Relaxed point defects in Sc3Ru2Zn (P4/mmm)

Each is one defect in a periodic cell, named by the atoms that it adds and removes. Nearby atoms may have rearranged, and its site needn't be the most stable one. Unless it was free, the lattice is the bulk crystal's, which may come from another functional.

One interstitial Cl atom (ClRu24Sc36Zn12), relaxed in r2SCAN with the lattice free:
73
Lattice="-6.4844 -9.7733 0 0 19.5467 0 12.9688 9.7733 -9.9012" pbc="T T T"
Sc 6.508 6.519 -9.875
Sc 9.739 6.521 -9.881
Sc 6.519 9.772 -9.896
Sc 6.508 13.026 -9.875
Sc 9.739 13.023 -9.881
Sc 9.753 9.772 -9.848
Ru 4.883 1.625 -8.267
Ru 4.865 4.898 -8.302
Ru 8.124 4.908 -8.287
Ru 4.893 8.139 -8.296
Ru 4.893 11.406 -8.296
Ru 4.865 14.646 -8.302
Ru 8.124 14.637 -8.287
Ru 4.883 17.92 -8.267
Ru 8.127 17.888 -8.308
Ru 8.127 21.203 -8.308
Ru 8.135 8.154 -8.238
Ru 8.135 11.391 -8.238
Sc 6.438 3.332 -6.897
Sc 3.332 9.772 -6.909
Sc 6.438 16.213 -6.897
Sc 3.246 3.241 -6.775
Sc 3.274 6.475 -6.845
Sc 6.507 6.536 -6.783
Sc 6.518 9.772 -6.779
Sc 6.507 13.008 -6.783
Sc 3.274 13.07 -6.845
Sc 3.246 16.304 -6.775
Sc 6.527 19.546 -6.817
Sc 3.297 -0.001 -6.736
Zn 1.59 -1.621 -4.954
Zn 1.59 1.619 -4.954
Zn 1.616 4.868 -4.954
Zn 4.888 4.899 -4.954
Zn 1.421 7.51 -4.954
Zn 4.972 8.119 -4.954
Cl 1.824 9.772 -4.954
Zn 4.972 11.425 -4.954
Zn 1.421 12.035 -4.954
Zn 4.888 14.646 -4.954
Zn 1.616 14.677 -4.954
Zn 4.989 17.866 -4.954
Zn 4.989 21.226 -4.954
Sc 3.297 19.546 -3.171
Sc 0.034 -0.001 -3.129
Sc 0.022 3.235 -3.124
Sc 3.246 3.241 -3.133
Sc 3.274 6.475 -3.063
Sc 0.042 9.772 -3.09
Sc 3.274 13.07 -3.063
Sc 0.022 16.31 -3.124
Sc 3.246 16.304 -3.133
Sc -0.046 6.44 -3.011
Sc 3.332 9.772 -2.998
Sc -0.046 13.105 -3.011
Ru 1.651 1.617 -1.67
Ru 1.651 17.928 -1.67
Ru -1.591 -1.635 -1.612
Ru -1.591 1.633 -1.612
Ru -1.619 4.873 -1.606
Ru 1.639 4.864 -1.62
Ru -1.602 8.147 -1.641
Ru 1.642 8.115 -1.6
Ru -1.602 11.398 -1.641
Ru 1.642 11.43 -1.6
Ru -1.619 14.672 -1.606
Ru 1.639 14.681 -1.62
Sc -3.215 9.772 -0.059
Sc 0.023 3.252 -0.032
Sc -3.23 6.521 -0.026
Sc -6.45 9.772 -0.012
Sc -3.23 13.023 -0.026
Sc 0.023 16.292 -0.032
